Relaxed structures from a DFT study of CH4 adsorbed on α-cristobalite SiO2(101) with 4.9 Si-CH3 per nm²

They can include metastable forms and reference structures, such as a clean host or a free molecule. Learned potentials proposed many of the starting structures, and made any amorphous part.

A slab (C9H36O56Si32), relaxed in r2SCAN+rVV10 with the first 40 atoms held:
133
Lattice="12.8567 0 0 -2.0524 12.6918 0 0 0 26" pbc="T T F"
H 7.08 2.814 5
H 3.353 5.987 5
H -0.375 9.16 5
H 8.755 12.333 5
H 1.73 0.184 5.474
H 10.859 3.357 5.474
H 7.132 6.53 5.474
H 3.405 9.703 5.474
O 5.86 1.102 6.332
O 2.133 4.275 6.332
O 11.262 7.448 6.332
O 7.535 10.621 6.332
Si 6.589 2.542 6.355
Si 2.862 5.715 6.355
Si -0.866 8.888 6.355
Si 8.264 12.061 6.355
Si 2.254 0.294 6.843
O 9.267 0.518 6.773
Si 11.383 3.467 6.843
O 5.539 3.691 6.773
Si 7.656 6.64 6.843
O 1.812 6.864 6.773
Si 3.929 9.813 6.843
O 10.941 10.037 6.773
O 0 2.816 6.898
O 9.129 5.989 6.898
O 5.402 9.162 6.898
O 1.675 12.335 6.898
Si 5.232 0.017 7.345
O 2.383 1.84 7.29
Si 1.505 3.19 7.345
O 11.512 5.013 7.29
Si 10.634 6.363 7.345
O 7.785 8.186 7.29
Si 6.907 9.536 7.345
O 4.058 11.358 7.29
O 7.806 2.577 7.414
O 4.078 5.75 7.414
O 0.351 8.923 7.414
O 9.48 12.096 7.414
Si 9.103 1.72 7.841
Si 5.375 4.893 7.841
Si 1.649 8.065 7.843
Si 10.777 11.239 7.841
O 10.408 2.672 7.865
O 6.681 5.845 7.865
O 2.953 9.019 7.865
O -0.774 12.191 7.865
O 5.276 0.627 8.842
O 1.551 3.802 8.843
O 10.673 6.979 8.841
O 6.952 10.162 8.838
O 8.891 1.124 9.323
O 5.158 4.298 9.322
O 1.447 7.466 9.325
O 10.563 10.64 9.321
Si 4.735 0.369 10.339
Si 1.011 3.54 10.341
Si 10.136 6.713 10.338
O 5.648 8.46 10.33
Si 6.406 9.885 10.33
O 0.254 2.116 10.371
O 9.383 5.286 10.369
O 1.917 11.641 10.377
O 3.712 1.549 10.746
O 10.999 0.597 10.831
Si 9.535 1.278 10.794
O 7.267 3.767 10.824
Si 5.807 4.455 10.791
O -0.02 4.712 10.751
Si 2.084 7.623 10.801
O 9.104 7.879 10.759
O -0.188 10.109 10.831
Si -1.649 10.795 10.792
O 5.375 11.05 10.762
O 3.547 6.943 10.861
O 9.685 2.83 11.23
O 5.969 6.009 11.217
O 2.234 9.178 11.225
O -1.491 12.347 11.222
Si 5.048 7.343 11.343
O 5.945 0.398 11.415
Si 12.49 0.984 11.352
O 2.218 3.572 11.423
Si 8.755 4.158 11.351
O 11.35 6.75 11.41
O 7.612 9.907 11.412
Si 1.301 10.503 11.355
O 8.562 0.527 11.839
O 4.832 3.716 11.845
Si -0.191 5.9 11.847
O 1.107 6.875 11.846
O 10.23 10.052 11.838
Si 3.543 2.73 11.851
Si 8.937 9.072 11.851
Si 5.212 12.245 11.852
C 12.415 1.546 13.108
C 8.661 4.731 13.103
C 5.038 7.958 13.085
C 1.22 11.056 13.113
H 11.611 2.274 13.227
H 7.812 5.408 13.218
H 0.383 11.744 13.245
H 4.126 8.529 13.271
H 5.886 8.611 13.293
H 0.485 2.014 13.441
H 9.556 5.263 13.425
H 2.127 11.566 13.439
H 2.595 1.308 13.63
C 3.386 2.053 13.555
H 11.615 4.572 13.638
C -0.383 5.237 13.553
C 8.771 8.432 13.569
C 5.041 11.612 13.572
H 7.964 7.705 13.667
H 4.253 10.865 13.664
H 12.202 0.7 13.766
H 4.325 1.572 13.841
H 8.506 3.882 13.772
H 0.507 4.67 13.83
H 2.913 5.47 13.802
H 5.063 7.128 13.792
H 1.055 10.198 13.769
H 9.701 7.946 13.87
H 5.978 11.152 13.891
H 3.183 2.847 14.275
H -0.501 6.047 14.276
H 8.58 9.25 14.267
H 4.819 12.43 14.261
C 3.058 5.573 14.877
H 4.076 5.29 15.138
H 2.881 6.608 15.164
H 2.358 4.93 15.408

A slab (C9H36O56Si32), relaxed in r2SCAN+rVV10 with the first 40 atoms held:
133
Lattice="12.8567 0 0 -2.0524 12.6918 0 0 0 26" pbc="T T F"
H 7.08 2.814 5
H 3.353 5.987 5
H -0.375 9.16 5
H 8.755 12.333 5
H 1.73 0.184 5.474
H 10.859 3.357 5.474
H 7.132 6.53 5.474
H 3.405 9.703 5.474
O 5.86 1.102 6.332
O 2.133 4.275 6.332
O 11.262 7.448 6.332
O 7.535 10.621 6.332
Si 6.589 2.542 6.355
Si 2.862 5.715 6.355
Si -0.866 8.888 6.355
Si 8.264 12.061 6.355
Si 2.254 0.294 6.843
O 9.267 0.518 6.773
Si 11.383 3.467 6.843
O 5.539 3.691 6.773
Si 7.656 6.64 6.843
O 1.812 6.864 6.773
Si 3.929 9.813 6.843
O 10.941 10.037 6.773
O 0 2.816 6.898
O 9.129 5.989 6.898
O 5.402 9.162 6.898
O 1.675 12.335 6.898
Si 5.232 0.017 7.345
O 2.383 1.84 7.29
Si 1.505 3.19 7.345
O 11.512 5.013 7.29
Si 10.634 6.363 7.345
O 7.785 8.186 7.29
Si 6.907 9.536 7.345
O 4.058 11.358 7.29
O 7.806 2.577 7.414
O 4.078 5.75 7.414
O 0.351 8.923 7.414
O 9.48 12.096 7.414
Si 9.103 1.72 7.841
Si 5.376 4.893 7.841
Si 1.648 8.066 7.841
Si 10.778 11.238 7.843
O 10.408 2.672 7.865
O 6.681 5.846 7.865
O 2.954 9.017 7.865
O -0.774 12.192 7.865
O 5.277 0.643 8.837
O 1.548 3.801 8.842
O 10.679 6.976 8.843
O 6.946 10.152 8.841
O 8.889 1.121 9.321
O 5.163 4.298 9.323
O 1.431 7.471 9.322
O 10.577 10.639 9.326
Si 4.732 0.366 10.33
Si 1.007 3.542 10.34
Si 10.14 6.713 10.341
Si 6.409 9.885 10.338
O 1.921 11.632 10.329
O 0.243 2.121 10.378
O 9.384 5.289 10.371
O 5.656 8.459 10.369
O -0.016 4.722 10.747
O 10.995 0.59 10.83
Si 9.533 1.275 10.792
O 3.7 1.53 10.762
O 7.272 3.771 10.83
Si 5.808 4.451 10.794
O 3.54 6.94 10.822
Si 2.08 7.628 10.791
O 9.109 7.885 10.752
Si -1.643 10.796 10.801
O 5.376 11.051 10.759
O -0.18 10.116 10.861
O 9.69 2.827 11.222
O 5.958 6.002 11.231
O 2.242 9.181 11.218
O -1.493 12.35 11.226
Si 1.321 10.516 11.343
O 5.937 0.388 11.412
Si 12.482 0.984 11.355
O 2.218 3.571 11.415
Si 8.762 4.157 11.352
O 11.348 6.746 11.422
Si 5.028 7.331 11.35
O 7.623 9.923 11.409
O 8.555 0.532 11.838
O 4.836 3.699 11.839
O 1.106 6.888 11.845
Si 8.938 9.073 11.847
O 10.236 10.047 11.846
Si 3.538 2.726 11.852
Si -0.184 5.903 11.85
Si 5.209 12.244 11.85
C 12.401 1.536 13.114
C 8.688 4.718 13.108
C 4.932 7.904 13.102
C 1.313 11.133 13.084
H 11.563 2.224 13.246
H 7.882 5.446 13.227
H 4.084 8.583 13.216
H 0.4 11.702 13.271
H 2.16 11.788 13.289
H 0.451 2.046 13.44
H 9.614 5.188 13.441
H 5.828 8.435 13.426
C 3.365 2.094 13.572
H 11.724 4.478 13.627
C -0.343 5.225 13.554
H 7.885 7.745 13.636
C 8.744 8.41 13.553
C 5.043 11.605 13.569
H 2.577 1.346 13.663
H 4.237 10.878 13.667
H 12.236 0.678 13.769
H 8.477 3.872 13.766
H 0.596 4.748 13.842
H 4.775 7.056 13.772
H 9.634 7.843 13.831
H -0.836 8.661 13.781
H 1.341 10.304 13.792
H 4.302 1.634 13.893
H 5.974 11.119 13.87
H 3.142 2.912 14.26
H -0.551 6.019 14.274
H 8.624 9.22 14.276
H 4.852 12.423 14.267
C -0.665 8.741 14.853
H 0.352 8.43 15.085
H -0.81 9.774 15.162
H 11.49 8.105 15.389

A slab (C9H36O56Si32), relaxed in r2SCAN+rVV10 with the first 40 atoms held:
133
Lattice="12.8567 0 0 -2.0524 12.6918 0 0 0 26" pbc="T T F"
H 7.08 2.814 5
H 3.353 5.987 5
H -0.375 9.16 5
H 8.755 12.333 5
H 1.73 0.184 5.474
H 10.859 3.357 5.474
H 7.132 6.53 5.474
H 3.405 9.703 5.474
O 5.86 1.102 6.332
O 2.133 4.275 6.332
O 11.262 7.448 6.332
O 7.535 10.621 6.332
Si 6.589 2.542 6.355
Si 2.862 5.715 6.355
Si -0.866 8.888 6.355
Si 8.264 12.061 6.355
Si 2.254 0.294 6.843
O 9.267 0.518 6.773
Si 11.383 3.467 6.843
O 5.539 3.691 6.773
Si 7.656 6.64 6.843
O 1.812 6.864 6.773
Si 3.929 9.813 6.843
O 10.941 10.037 6.773
O 0 2.816 6.898
O 9.129 5.989 6.898
O 5.402 9.162 6.898
O 1.675 12.335 6.898
Si 5.232 0.017 7.345
O 2.383 1.84 7.29
Si 1.505 3.19 7.345
O 11.512 5.013 7.29
Si 10.634 6.363 7.345
O 7.785 8.186 7.29
Si 6.907 9.536 7.345
O 4.058 11.358 7.29
O 7.806 2.577 7.414
O 4.078 5.75 7.414
O 0.351 8.923 7.414
O 9.48 12.096 7.414
Si 9.103 1.72 7.842
Si 5.375 4.893 7.84
Si 1.648 8.066 7.841
Si 10.778 11.239 7.841
O 10.408 2.672 7.865
O 6.68 5.845 7.865
O 2.953 9.018 7.865
O -0.774 12.191 7.865
O 5.277 0.631 8.842
O 1.551 3.808 8.841
O 10.677 6.98 8.841
O 6.951 10.151 8.842
O 8.892 1.123 9.323
O 5.16 4.293 9.32
O 1.436 7.466 9.321
O 10.566 10.638 9.32
Si 4.748 0.358 10.342
Si 1.021 3.53 10.339
Si 10.149 6.703 10.341
Si 6.422 9.877 10.341
O 0.273 2.101 10.355
O 9.401 5.274 10.361
O 5.669 8.451 10.364
O 1.946 11.621 10.366
O 11.01 0.591 10.817
Si 9.546 1.271 10.791
O 3.714 1.52 10.77
O 7.281 3.761 10.807
Si 5.817 4.442 10.786
O -0.015 4.689 10.771
O 3.554 6.933 10.816
Si 2.09 7.613 10.789
O 9.114 7.863 10.773
O -0.172 10.106 10.814
Si -1.636 10.786 10.787
O 5.389 11.04 10.771
O 9.696 2.821 11.232
O 5.972 5.993 11.221
O 2.244 9.164 11.227
O -1.482 12.337 11.222
Si 12.501 0.977 11.34
Si 8.766 4.151 11.342
Si 5.042 7.322 11.344
Si 1.316 10.493 11.346
O 5.963 0.392 11.413
O 2.234 3.562 11.412
O 11.364 6.735 11.412
O 7.636 9.909 11.412
O 8.581 0.517 11.842
O 4.851 3.692 11.838
O 1.124 6.86 11.839
O 10.254 10.035 11.838
Si 3.553 2.719 11.855
Si -0.177 5.89 11.855
Si 8.954 9.065 11.856
Si 5.228 12.239 11.856
C 12.421 1.556 13.089
C 8.662 4.731 13.089
C 4.958 7.891 13.097
C 1.228 11.063 13.099
H 11.621 2.291 13.192
H 7.879 5.487 13.174
H 4.13 8.592 13.215
H 0.402 11.769 13.213
H 0.491 2.023 13.423
H 9.593 5.17 13.449
H 5.869 8.393 13.422
H 2.14 11.562 13.427
C 3.387 2.087 13.576
C -0.35 5.258 13.576
C 8.787 8.439 13.579
C 5.057 11.606 13.577
H 2.591 1.351 13.675
H 8.399 3.901 13.748
H 11.699 4.532 13.675
H 7.972 7.724 13.688
H 4.254 10.877 13.675
H 12.195 0.722 13.758
H 4.777 7.044 13.763
H 1.041 10.217 13.764
H 4.322 1.612 13.882
H 0.577 4.769 13.883
H 9.712 7.941 13.879
H 5.988 11.123 13.883
H 3.186 2.906 14.27
H -0.541 6.078 14.271
H 8.613 9.265 14.272
H 4.863 12.426 14.271
H 9.898 2.18 15.217
H 11.438 2.68 15.943
H 10.067 3.81 15.906
C 10.356 2.766 16.012
H 10.021 2.394 16.978
